Relaxed surfaces of Sc4AsS2 (Cmcm)

Miller indices refer to the conventional cell with roughly a = 3.7 Å, b = 12.0 Å, c = 12.2 Å. A slab's termination, or an adsorbate's site, needn't be the most stable one. Unless it was free, the lattice is the bulk crystal's, which may come from another functional.

A (130) slab with H added as an adsorbate (6 As, 1 H, 12 S and 24 Sc atoms), relaxed in RPBE with the first 22 atoms held:
43
Lattice="8.2463 0 0 0 12.2971 0 0 0 22.198" pbc="T T F"
As 2.131 9.223 6.161
Sc 4.793 9.223 6.475
S 5.565 6.833 6.651
S 5.565 11.613 6.651
Sc 8.079 7.677 6.77
Sc 8.079 10.768 6.77
S 0.656 0.818 7.166
S 0.656 5.33 7.166
Sc 3.127 0.06 7.275
Sc 3.127 6.089 7.275
Sc 6.436 1.458 7.725
Sc 6.436 4.691 7.725
As 4.087 3.074 7.777
Sc 1.331 3.074 8.06
Sc 2.389 9.223 8.941
As 7.916 9.223 8.968
Sc 5.566 7.641 9.337
Sc 5.566 10.804 9.337
S 3.092 6.904 9.592
S 3.092 11.542 9.592
Sc 0.62 0 9.849
Sc 0.62 6.149 9.849
S 6.421 0.737 10.092
S 6.421 5.411 10.092
Sc 3.96 1.502 10.336
Sc 3.96 4.647 10.336
As 1.604 3.074 10.671
Sc 7.087 3.074 10.742
Sc 8.139 9.223 11.656
As 5.39 9.223 11.9
Sc 3.057 7.614 11.962
Sc 3.057 10.832 11.962
Sc 6.432 0.106 12.457
Sc 6.433 6.042 12.457
S 0.592 6.961 12.533
S 0.592 11.484 12.533
Sc 1.456 1.544 12.903
Sc 1.456 4.604 12.902
S 3.954 0.66 13.015
S 3.954 5.489 13.015
Sc 4.621 3.074 13.194
As 7.312 3.075 13.488
H 2.459 3.075 13.849

A (130) slab with H added as an adsorbate (6 As, 1 H, 12 S and 24 Sc atoms), relaxed in RPBE with the first 22 atoms held:
43
Lattice="8.2463 0 0 0 12.2971 0 0 0 22.198" pbc="T T F"
As 2.131 9.223 6.161
Sc 4.793 9.223 6.475
S 5.565 6.833 6.651
S 5.565 11.613 6.651
Sc 8.079 7.677 6.77
Sc 8.079 10.768 6.77
S 0.656 0.818 7.166
S 0.656 5.33 7.166
Sc 3.127 0.06 7.275
Sc 3.127 6.089 7.275
Sc 6.436 1.458 7.725
Sc 6.436 4.691 7.725
As 4.087 3.074 7.777
Sc 1.331 3.074 8.06
Sc 2.389 9.223 8.941
As 7.916 9.223 8.968
Sc 5.566 7.641 9.337
Sc 5.566 10.804 9.337
S 3.092 6.904 9.592
S 3.092 11.542 9.592
Sc 0.62 0 9.849
Sc 0.62 6.149 9.849
S 6.422 0.739 10.108
S 6.422 5.41 10.108
Sc 3.964 1.499 10.351
Sc 3.964 4.65 10.351
As 1.612 3.074 10.674
Sc 7.107 3.074 10.789
H 2.082 9.223 11.269
Sc 8.19 9.223 11.616
As 5.422 9.223 11.937
Sc 3.072 7.585 11.96
Sc 3.072 10.861 11.96
Sc 6.361 6.285 12.409
Sc 6.361 12.161 12.409
S 0.603 6.963 12.537
S 0.603 11.482 12.537
Sc 1.448 1.539 12.896
Sc 1.448 4.61 12.896
S 3.96 0.693 13.054
S 3.96 5.455 13.054
Sc 4.746 3.074 13.229
As 7.41 3.074 13.548

A (130) slab (6 As, 12 S and 24 Sc atoms), relaxed in RPBE with the first 22 atoms held:
42
Lattice="8.2463 0 0 0 12.2971 0 0 0 22.198" pbc="T T F"
As 2.131 9.223 6.161
Sc 4.793 9.223 6.475
S 5.565 6.833 6.651
S 5.565 11.613 6.651
Sc 8.079 7.677 6.77
Sc 8.079 10.768 6.77
S 0.656 0.818 7.166
S 0.656 5.33 7.166
Sc 3.127 0.06 7.275
Sc 3.127 6.089 7.275
Sc 6.436 1.458 7.725
Sc 6.436 4.691 7.725
As 4.087 3.074 7.777
Sc 1.331 3.074 8.06
Sc 2.389 9.223 8.941
As 7.916 9.223 8.968
Sc 5.566 7.641 9.337
Sc 5.566 10.804 9.337
S 3.092 6.904 9.592
S 3.092 11.542 9.592
Sc 0.62 0 9.849
Sc 0.62 6.149 9.849
S 6.424 0.739 10.1
S 6.424 5.41 10.1
Sc 3.968 1.5 10.34
Sc 3.968 4.648 10.34
As 1.61 3.074 10.672
Sc 7.107 3.074 10.775
Sc 8.172 9.223 11.638
As 5.413 9.223 11.924
Sc 3.067 7.606 11.971
Sc 3.067 10.84 11.971
Sc 6.378 6.214 12.418
Sc 6.377 12.23 12.418
S 0.603 6.967 12.533
S 0.603 11.479 12.533
Sc 1.436 1.535 12.891
Sc 1.436 4.614 12.89
S 3.942 0.689 13.033
S 3.942 5.46 13.033
Sc 4.726 3.074 13.211
As 7.393 3.075 13.538

A (130) slab with OH added as an adsorbate (6 As, 1 H, 1 O, 12 S and 24 Sc atoms), relaxed in RPBE with the first 22 atoms held:
44
Lattice="8.2463 0 0 0 12.2971 0 0 0 22.198" pbc="T T F"
As 2.131 9.223 6.161
Sc 4.793 9.223 6.475
S 5.565 6.833 6.651
S 5.565 11.613 6.651
Sc 8.079 7.677 6.77
Sc 8.079 10.768 6.77
S 0.656 0.818 7.166
S 0.656 5.33 7.166
Sc 3.127 0.06 7.275
Sc 3.127 6.089 7.275
Sc 6.436 1.458 7.725
Sc 6.436 4.691 7.725
As 4.087 3.074 7.777
Sc 1.331 3.074 8.06
Sc 2.389 9.223 8.941
As 7.916 9.223 8.968
Sc 5.566 7.641 9.337
Sc 5.566 10.804 9.337
S 3.092 6.904 9.592
S 3.092 11.542 9.592
Sc 0.62 0 9.849
Sc 0.62 6.149 9.849
S 6.414 0.737 10.106
S 6.426 5.405 10.102
Sc 3.951 1.5 10.356
Sc 3.962 4.648 10.356
As 1.599 3.058 10.686
Sc 7.093 3.066 10.792
Sc 8.167 9.23 11.642
Sc 3.085 7.646 11.943
As 5.398 9.339 11.901
Sc 3.026 10.841 11.958
Sc 6.305 12.027 12.359
Sc 6.522 5.952 12.498
S 0.634 6.983 12.522
S 0.572 11.499 12.562
Sc 1.459 1.553 12.918
Sc 1.467 4.626 12.911
S 3.979 0.645 12.992
S 4.009 5.535 12.996
Sc 4.645 3.094 13.25
As 7.311 3.381 13.548
O 2.478 3.074 14.173
H 2.239 3.114 15.114

A (130) slab (6 As, 12 S and 24 Sc atoms), relaxed in RPBE with the first 22 atoms held:
42
Lattice="8.2463 0 0 0 12.2971 0 0 0 22.198" pbc="T T F"
As 2.131 9.223 6.161
Sc 4.793 9.223 6.475
S 5.565 6.833 6.651
S 5.565 11.613 6.651
Sc 8.079 7.677 6.77
Sc 8.079 10.768 6.77
S 0.656 0.818 7.166
S 0.656 5.33 7.166
Sc 3.127 0.06 7.275
Sc 3.127 6.089 7.275
Sc 6.436 1.458 7.725
Sc 6.436 4.691 7.725
As 4.087 3.074 7.777
Sc 1.331 3.074 8.06
Sc 2.389 9.223 8.941
As 7.916 9.223 8.968
Sc 5.566 7.641 9.337
Sc 5.566 10.804 9.337
S 3.092 6.904 9.592
S 3.092 11.542 9.592
Sc 0.62 0 9.849
Sc 0.62 6.149 9.849
S 6.416 0.735 10.115
S 6.431 5.409 10.106
Sc 3.955 1.499 10.344
Sc 3.974 4.645 10.342
As 1.606 3.055 10.669
Sc 7.107 3.071 10.785
Sc 8.157 9.227 11.643
As 5.383 9.341 11.902
Sc 3.094 7.622 11.964
Sc 3.011 10.866 11.978
Sc 6.264 12.028 12.375
Sc 6.512 5.938 12.514
S 0.635 6.981 12.511
S 0.547 11.505 12.547
Sc 1.397 1.569 12.91
Sc 1.494 4.645 12.876
S 3.91 0.701 13.04
S 3.987 5.47 13.035
Sc 4.746 3.074 13.21
As 7.41 3.379 13.549

A (130) slab with H added as an adsorbate (6 As, 1 H, 12 S and 24 Sc atoms), relaxed in RPBE with the first 22 atoms held:
43
Lattice="8.2463 0 0 0 12.2971 0 0 0 22.198" pbc="T T F"
As 2.131 9.223 6.161
Sc 4.793 9.223 6.475
S 5.565 6.833 6.651
S 5.565 11.613 6.651
Sc 8.079 7.677 6.77
Sc 8.079 10.768 6.77
S 0.656 0.818 7.166
S 0.656 5.33 7.166
Sc 3.127 0.06 7.275
Sc 3.127 6.089 7.275
Sc 6.436 1.458 7.725
Sc 6.436 4.691 7.725
As 4.087 3.074 7.777
Sc 1.331 3.074 8.06
Sc 2.389 9.223 8.941
As 7.916 9.223 8.968
Sc 5.566 7.641 9.337
Sc 5.566 10.804 9.337
S 3.092 6.904 9.592
S 3.092 11.542 9.592
Sc 0.62 0 9.849
Sc 0.62 6.149 9.849
S 6.43 0.741 10.105
S 6.415 5.415 10.108
Sc 3.97 1.503 10.343
Sc 3.954 4.649 10.345
As 1.6 3.094 10.675
Sc 7.089 3.084 10.782
Sc 8.153 9.218 11.647
As 5.38 9.089 11.899
Sc 3.006 7.589 11.966
Sc 3.078 10.812 11.954
Sc 6.286 6.401 12.372
Sc 6.53 0.247 12.522
S 0.623 11.472 12.515
S 0.548 6.942 12.552
Sc 1.492 1.525 12.909
Sc 1.457 4.587 12.919
S 3.997 0.645 13.011
S 3.946 5.481 13.016
Sc 4.668 3.066 13.21
As 7.353 2.779 13.534
H 2.486 3.069 13.852

A (130) slab with N added as an adsorbate (6 As, 1 N, 12 S and 24 Sc atoms), relaxed in RPBE with the first 22 atoms held:
43
Lattice="8.2463 0 0 0 12.2971 0 0 0 22.198" pbc="T T F"
As 2.131 9.223 6.161
Sc 4.793 9.223 6.475
S 5.565 6.833 6.651
S 5.565 11.613 6.651
Sc 8.079 7.677 6.77
Sc 8.079 10.768 6.77
S 0.656 0.818 7.166
S 0.656 5.33 7.166
Sc 3.127 0.06 7.275
Sc 3.127 6.089 7.275
Sc 6.436 1.458 7.725
Sc 6.436 4.691 7.725
As 4.087 3.074 7.777
Sc 1.331 3.074 8.06
Sc 2.389 9.223 8.941
As 7.916 9.223 8.968
Sc 5.566 7.641 9.337
Sc 5.566 10.804 9.337
S 3.092 6.904 9.592
S 3.092 11.542 9.592
Sc 0.62 0 9.849
Sc 0.62 6.149 9.849
S 6.431 0.734 10.1
S 6.431 5.414 10.1
Sc 3.988 1.515 10.337
Sc 3.988 4.634 10.337
As 1.628 3.074 10.665
Sc 7.129 3.074 10.756
N 2.061 9.223 11.289
Sc 0.078 9.223 11.648
Sc 3.069 7.626 11.935
As 5.443 9.223 11.895
Sc 3.069 10.819 11.935
Sc 6.358 6.182 12.419
Sc 6.358 12.263 12.419
S 0.545 6.916 12.668
S 0.545 11.529 12.668
Sc 1.457 1.559 12.884
Sc 1.457 4.589 12.884
S 3.95 0.699 13.077
S 3.95 5.45 13.077
Sc 4.747 3.074 13.218
As 7.406 3.074 13.521

A (023) slab (8 As, 16 S and 32 Sc atoms), relaxed in r2SCAN with the first 23 atoms held:
56
Lattice="3.6981 0 0 1.8491 21.6703 0 0 0 27.9911" pbc="T T F"
Sc 1.849 11.363 11.887
S 3.698 13.114 12.187
S 3.698 2.482 12.324
As 3.698 9.279 12.36
Sc 1.849 14.871 12.478
S 1.849 5.59 12.632
As 3.698 20.463 12.596
S 3.698 16.628 12.769
Sc 1.849 18.379 13.068
Sc 3.698 0.408 13.688
Sc 1.849 3.412 13.837
Sc 3.698 6.514 14.154
Sc 1.849 9.617 14.47
Sc 3.698 12.621 14.619
Sc 3.698 16.32 15.239
S 1.849 18.071 15.539
S 1.849 7.439 15.676
As 1.849 14.236 15.711
Sc 3.698 19.828 15.83
As 3.698 3.75 15.948
S 3.698 10.547 15.984
S 1.849 21.585 16.12
Sc 1.849 1.666 16.42
Sc 3.698 21.662 7.775
Sc 3.698 2.745 7.941
Sc 1.849 17.727 7.99
Sc 3.698 6.475 8.631
S 1.849 8.219 8.594
S 3.698 19.254 8.763
As 1.849 4.376 9.086
S 3.698 0.675 9.325
S 1.849 11.67 9.277
Sc 3.698 9.823 9.55
As 1.849 15.419 9.553
Sc 3.698 13.445 9.725
Sc 3.698 17.169 10.38
Sc 1.849 20.11 10.406
Sc 1.849 1.878 10.605
Sc 3.698 4.672 11.124
Sc 1.849 7.644 11.177
Sc 1.849 5.386 17.129
Sc 3.698 8.359 17.187
Sc 1.849 11.151 17.694
Sc 3.698 14.571 17.871
Sc 1.849 17.53 18.04
As 3.698 19.321 18.617
Sc 1.849 21.244 18.572
Sc 3.698 3.213 18.757
S 1.849 1.369 19.027
S 3.698 12.352 18.967
As 1.849 8.663 19.221
S 1.849 15.387 19.451
S 1.849 4.815 19.711
Sc 3.698 6.557 19.673
Sc 3.698 10.292 20.358
Sc 1.849 13.066 20.484

A (134) slab (12 As, 24 S and 48 Sc atoms), relaxed in r2SCAN with the first 38 atoms held:
84
Lattice="8.1596 0 0 1.8971 16.2796 0 0 0 27.7524" pbc="T T F"
Sc 2.374 4.159 11.445
Sc 4.888 8.291 11.5
S 8.23 11.241 11.529
Sc 3.284 14.325 11.517
As 5.971 14.346 11.494
As 4.703 5.563 12.214
Sc 7.39 5.583 12.191
S 2.444 8.667 12.179
Sc 5.786 11.617 12.208
Sc 8.3 15.749 12.263
S 0.687 0.186 12.561
Sc 3.131 0.911 12.865
Sc 8.16 9.051 12.865
S 5.575 1.635 13.169
Sc 8.019 2.352 13.467
Sc 2.374 6.484 13.522
As 3.457 12.538 13.517
Sc 8.929 12.518 13.539
S 5.716 9.434 13.551
As 2.189 3.756 14.236
Sc 4.876 3.776 14.213
S 8.089 6.86 14.201
Sc 3.272 9.81 14.23
Sc 5.786 13.942 14.285
S 8.23 14.659 14.583
Sc 5.645 7.243 14.887
Sc 2.514 15.383 14.887
S 4.958 16.108 15.192
Sc 5.505 0.545 15.489
Sc 8.019 4.677 15.545
As 9.102 10.731 15.539
S 3.202 7.627 15.573
Sc 6.415 10.711 15.561
Sc 2.362 1.969 16.235
S 5.575 5.053 16.223
As 7.834 1.948 16.258
Sc 8.917 8.003 16.252
Sc 3.272 12.135 16.307
As 0.986 1.91 7.545
S 5.17 14.661 7.512
Sc 6.573 1.631 7.69
S 5.747 3.881 8.247
Sc 2.873 15.336 8.227
Sc 3.307 2.971 8.334
Sc 8.22 4.226 8.867
S 2.458 5.245 8.95
Sc 5.053 12.857 9.245
S 2.511 13.034 9.345
Sc 5.839 16.119 9.434
Sc 4.911 5.84 9.564
Sc 7.21 10.128 9.602
As 8.596 16.163 9.612
S 4.827 10.436 10.05
As 7.234 7.463 10.187
Sc 8.267 13.355 10.156
Sc 0.834 1.307 10.269
Sc 1.736 7.194 10.331
S 3.269 1.973 10.598
Sc 5.752 2.568 10.709
Sc 2.625 11.131 11.127
S 8.103 3.43 11.201
Sc 3.021 5.163 16.625
S 5.702 12.864 16.552
Sc 8.053 13.726 17.044
S 2.376 14.321 17.154
Sc 3.909 9.101 17.421
Sc 4.812 14.987 17.483
Sc 5.538 2.939 17.596
As 6.571 8.831 17.566
S 0.818 5.858 17.702
As 5.209 0.131 18.14
Sc 6.595 6.166 18.15
Sc 8.894 10.454 18.189
Sc 7.966 0.175 18.318
S 3.134 3.26 18.407
Sc 0.592 3.437 18.507
S 3.188 11.049 18.803
Sc 5.585 12.068 18.886
Sc 2.338 13.323 19.419
Sc 2.773 0.958 19.526
S 8.058 12.413 19.505
Sc 7.232 14.663 20.062
S 0.475 1.633 20.241
As 4.659 14.384 20.208

A (132) slab (10 As, 20 S and 40 Sc atoms), relaxed in r2SCAN with the first 22 atoms held:
70
Lattice="8.1596 0 0 -3.1313 13.2952 0 0 0 26.9428" pbc="T T F"
As -0.325 5.349 11.436
Sc 2.362 5.361 11.408
S 0.687 9.443 11.532
Sc -1.757 10.008 12.064
Sc 5.505 6.624 12.402
S 3.061 7.189 12.935
As 4.074 11.283 13.031
Sc 1.387 11.271 13.059
Sc -1.757 12.854 13.336
S 3.819 0.333 13.402
Sc 6.263 1.115 13.471
S 0.547 1.898 13.541
Sc 0.617 7.763 13.471
Sc 2.991 2.671 13.606
As 5.32 4.242 13.912
Sc -0.152 4.255 13.884
S -1.827 8.337 14.008
Sc 3.889 8.902 14.541
Sc 2.991 5.518 14.878
S 0.547 6.082 15.411
Sc -1.127 10.165 15.535
As 1.559 10.177 15.507
S -0.13 9.347 7.93
Sc 2.215 8.468 7.991
As 4.021 0.496 8.101
S 0.561 2.463 8.218
Sc 1.479 0.185 8.33
S 5.443 4.085 8.407
Sc 6.296 1.735 8.517
Sc 2.998 3.231 8.649
As 2.093 5.892 8.555
Sc -0.265 4.722 8.791
Sc 5.724 10.132 8.805
S 3.202 10.556 8.898
Sc 4.646 6.362 9.147
Sc 0.788 11.158 9.457
Sc -0.106 7.705 9.966
S 5.589 8.268 10.456
Sc 3.909 12.346 10.53
As -1.53 12.22 10.576
Sc 3.838 0.68 10.855
S 6.316 1.413 10.973
Sc 0.545 2.388 10.97
S 3.026 2.996 11.113
Sc 5.473 3.78 11.092
Sc 3.212 9.105 11.137
Sc 6.182 6.42 15.806
S -1.791 12.53 15.829
Sc 3.921 11.746 15.851
S 6.209 0.818 15.97
Sc 0.689 13.138 15.973
Sc 0.528 1.55 16.088
Sc 5.485 3.18 16.413
As 2.764 3.305 16.367
S 3.805 7.258 16.487
Sc 1.34 7.82 16.977
Sc 0.447 4.367 17.486
Sc 4.748 9.164 17.796
S 6.192 4.969 18.045
Sc 3.67 5.394 18.137
Sc 1.5 10.804 18.151
Sc -1.763 12.294 18.293
Sc 6.229 0.495 18.426
As -0.859 9.634 18.388
S 3.951 11.441 18.536
Sc 2.886 2.045 18.612
S 0.673 13.063 18.724
As 0.345 1.734 18.841
S 1.365 6.179 19.013
Sc -0.98 7.058 18.952

A (136) slab (14 As, 28 S and 56 Sc atoms), relaxed in r2SCAN with the first 46 atoms held:
98
Lattice="8.1596 0 0 -1.2342 20.301 0 0 0 28.4497" pbc="T T F"
S 2.585 11.845 11.73
Sc 5.169 18.29 11.726
Sc 2.374 2.748 11.859
S 4.958 9.193 11.855
S -0.547 18.933 12.161
As 0.325 14.894 12.315
Sc 5.798 14.869 12.333
Sc 0.14 12.078 12.471
Sc 2.514 9.432 12.603
Sc 1.897 19.582 12.603
Sc 4.888 6.785 12.736
As 4.703 3.97 12.892
Sc 7.39 3.994 12.873
S 4.341 20.232 13.046
Sc 2.655 16.116 13.348
S 0.07 9.671 13.352
Sc 8.019 0.574 13.48
S 2.444 7.019 13.476
S 5.099 16.759 13.782
As 5.971 12.72 13.936
Sc 3.284 12.695 13.955
Sc 5.786 9.904 14.092
Sc 0 7.258 14.225
Sc -0.617 17.408 14.225
Sc 2.374 4.612 14.358
As 2.189 1.796 14.513
Sc 4.876 1.82 14.495
S 1.827 18.058 14.667
S 5.716 7.497 14.973
Sc 0.14 13.942 14.969
S -0.07 4.845 15.098
Sc 4.271 18.701 15.102
S 2.585 14.585 15.404
Sc 0.77 10.521 15.576
As 3.457 10.546 15.558
Sc 3.272 7.73 15.714
Sc 5.645 5.084 15.846
Sc 5.028 15.234 15.846
Sc -0.14 2.438 15.979
Sc 1.127 19.947 16.117
As 6.6 19.923 16.135
S -0.687 15.884 16.289
S 3.202 5.323 16.595
Sc 5.786 11.768 16.591
S 5.575 2.671 16.719
Sc 1.757 16.527 16.724
Sc 6.466 0.964 7.646
As 0.895 1.251 7.576
Sc -0.51 18.645 7.759
S -0.644 16.116 8.325
Sc 3.231 2.132 8.529
S 5.681 3.066 8.669
Sc 2.671 19.185 9.167
As 5.393 19.223 9.224
Sc 0.006 3.301 9.318
Sc 5.193 16.4 9.34
S 2.401 4.287 9.616
Sc -0.715 13.889 9.826
S 4.958 13.957 9.961
Sc 0.787 0.168 10.134
S 7.427 11.326 10.145
Sc 4.85 4.747 10.334
S 3.224 0.779 10.595
Sc 0.13 17.04 10.621
Sc 5.726 1.295 10.801
As 2.852 17.109 10.821
Sc 2.647 14.252 10.956
As 7.166 6.2 11.205
Sc 7.347 8.988 11.157
Sc 1.677 6.022 11.325
Sc 5.165 11.781 11.37
S -0.082 2.083 11.469
S 0.082 12.432 16.981
Sc 2.995 2.734 17.079
Sc 6.483 8.494 17.125
As 0.993 8.316 17.245
Sc 0.813 5.528 17.292
Sc 5.513 0.263 17.494
Sc 2.433 13.22 17.649
As 4.074 17.708 17.629
Sc 6.795 17.777 17.828
S 4.935 13.736 17.855
Sc 3.31 9.768 18.116
S 0.732 3.19 18.304
Sc -0.787 14.348 18.315
S 3.202 0.559 18.489
Sc 0.715 0.627 18.624
S 5.758 10.229 18.834
Sc -0.006 11.214 19.131
Sc 1.732 18.416 19.11
As 1.532 15.594 19.225
Sc 4.254 15.632 19.283
S 2.479 11.449 19.781
Sc 4.928 12.383 19.921
S -0.59 18.701 20.125
Sc -0.724 16.172 20.69
Sc 1.694 13.552 20.803
As 7.264 13.264 20.874

A (045) slab (12 As, 24 S and 48 Sc atoms), relaxed in r2SCAN with the first 35 atoms held:
84
Lattice="3.6981 0 0 1.8491 38.5297 0 0 0 27.9913" pbc="T T F"
S 3.698 1.611 11.822
As 3.698 36.442 11.772
Sc 3.698 22.411 12.11
Sc 1.849 34.325 12.061
Sc 1.849 10.497 12.16
S 1.849 4.681 12.399
As 3.698 8.379 12.449
S 3.698 12.215 12.61
Sc 1.849 25.474 12.695
Sc 1.849 37.956 13.001
Sc 1.849 13.94 13.053
Sc 3.698 28.453 13.105
Sc 1.849 2.406 13.411
S 3.698 15.665 13.496
As 3.698 19.501 13.657
S 1.849 23.199 13.707
Sc 1.849 17.383 13.946
Sc 3.698 5.469 13.996
Sc 3.698 32.085 14.045
S 3.698 26.269 14.284
As 1.849 29.967 14.334
S 1.849 33.803 14.496
Sc 1.849 8.532 14.581
Sc 1.849 21.015 14.886
Sc 3.698 35.528 14.938
Sc 3.698 11.512 14.991
Sc 3.698 23.994 15.296
S 1.849 37.253 15.381
As 3.698 2.559 15.542
S 1.849 6.258 15.592
Sc 1.849 0.442 15.832
Sc 3.698 15.143 15.93
Sc 1.849 27.057 15.881
S 3.698 9.328 16.169
As 1.849 13.026 16.219
Sc 3.698 2.515 7.621
S 3.698 0.213 8.376
Sc 3.698 5.959 8.472
S 1.849 7.689 8.594
As 1.849 3.88 8.846
Sc 3.698 21.001 9.023
Sc 1.849 23.758 9.423
S 1.849 11.021 9.586
Sc 3.698 9.171 9.701
S 3.698 18.606 9.808
Sc 1.849 36.799 9.814
Sc 1.849 1.171 9.975
Sc 3.698 12.753 10.195
As 1.849 14.663 10.316
Sc 1.849 27.466 10.419
S 1.849 21.59 10.577
As 3.698 25.303 10.633
S 3.698 29.201 10.551
Sc 3.698 3.892 10.852
Sc 3.698 16.384 11.044
Sc 1.849 6.853 11.114
Sc 1.849 19.292 11.453
S 3.698 32.595 11.499
Sc 1.849 30.733 11.599
Sc 3.698 18.734 16.401
S 1.849 16.866 16.492
Sc 3.698 30.187 16.57
Sc 1.849 33.093 16.835
Sc 1.849 4.081 16.874
Sc 3.698 7.043 17.139
S 1.849 20.263 17.44
As 1.849 24.151 17.363
S 3.698 27.872 17.424
Sc 3.698 22.001 17.576
As 3.698 34.756 17.801
Sc 1.849 36.725 17.805
Sc 1.849 9.745 18.026
Sc 3.698 12.644 18.169
Sc 3.698 1.758 18.288
S 1.849 30.896 18.28
S 3.698 38.437 18.409
Sc 3.698 25.698 18.579
Sc 1.849 28.424 19.012
As 1.849 7.044 19.146
Sc 3.698 32.349 19.175
S 1.849 3.241 19.394
Sc 3.698 4.97 19.523
S 3.698 10.71 19.621
Sc 3.698 8.408 20.374

A (012) slab (8 As, 16 S and 32 Sc atoms), relaxed in r2SCAN with the first 26 atoms held:
56
Lattice="3.6981 0 0 0 26.8375 0 0 0 25.6432" pbc="T T F"
As 0 5.41 10.887
Sc 1.849 19.382 11.168
Sc 1.849 23.13 11.321
Sc 0 16.383 11.395
S 0 24.905 11.399
S 0 1.626 11.538
Sc 0 10.148 11.542
Sc 1.849 13.265 11.468
Sc 1.849 26.684 11.468
Sc 1.849 3.401 11.616
Sc 1.849 7.149 11.769
As 0 21.121 12.05
S 1.849 17.495 12.78
S 0 14.373 12.863
As 1.849 10.747 13.594
Sc 0 24.719 13.874
Sc 0 1.629 14.027
S 1.849 3.404 14.106
Sc 1.849 21.72 14.101
Sc 0 5.184 14.175
S 1.849 6.963 14.244
Sc 1.849 15.485 14.249
Sc 0 18.602 14.175
Sc 0 8.738 14.323
Sc 0 12.486 14.476
As 1.849 26.458 14.756
S 0 3.849 7.435
Sc 0 14.03 8.533
S 1.849 19.566 8.517
As 1.849 -0.002 8.648
Sc 1.849 4.817 8.745
Sc 1.849 11.12 8.689
Sc 0 17.837 8.743
S 1.849 23.09 8.704
Sc 0 24.937 8.922
Sc 0 1.864 8.978
Sc 0 7.732 8.975
Sc 0 21.29 9.212
As 1.849 15.767 9.422
S 1.849 9.042 10.122
S 0 12.136 10.087
S 0 22.826 15.522
S 1.849 19.732 15.556
As 0 16.101 16.222
Sc 1.849 10.578 16.431
Sc 1.849 3.166 16.665
Sc 1.849 6.93 16.721
Sc 1.849 24.136 16.669
Sc 0 0.214 16.898
S 0 8.778 16.939
Sc 1.849 14.03 16.9
As 0 5.032 16.996
Sc 0 20.748 16.954
S 0 12.302 17.126
Sc 1.849 17.838 17.111
S 1.849 1.181 18.208
